Relaxed crystal structures

Bi3Al5O12 (Ia-3d), relaxed in HSE06:
{"group": "Ia-3d", "cell": {"a": 12.25}, "sites": [["Bi", "24c", 0.125, 0, 0.25], ["Al", "16a", 0, 0, 0], ["Al", "24d", 0.375, 0, 0.25], ["O", "96h", 0.0338, 0.0465, 0.6471]]}

Bi3In5O12 (Ia-3d), relaxed in HSE06:
{"group": "Ia-3d", "cell": {"a": 13.222}, "sites": [["Bi", "24c", 0.125, 0, 0.25], ["In", "16a", 0, 0, 0], ["In", "24d", 0.375, 0, 0.25], ["O", "96h", 0.0237, 0.0603, 0.6508]]}

Sm3Ga5O12 (Ia-3d), relaxed in HSE06:
{"group": "Ia-3d", "cell": {"a": 12.428}, "sites": [["Sm", "24c", 0.125, 0, 0.25], ["Ga", "16a", 0, 0, 0], ["Ga", "24d", 0.375, 0, 0.25], ["O", "96h", 0.029, 0.0531, 0.6492]]}

Ho3Al5O12 (Ia-3d), relaxed in HSE06:
{"group": "Ia-3d", "cell": {"a": 11.961}, "sites": [["Ho", "24c", 0.125, 0, 0.25], ["Al", "16a", 0, 0, 0], ["Al", "24d", 0.375, 0, 0.25], ["O", "96h", 0.0302, 0.051, 0.6492]]}
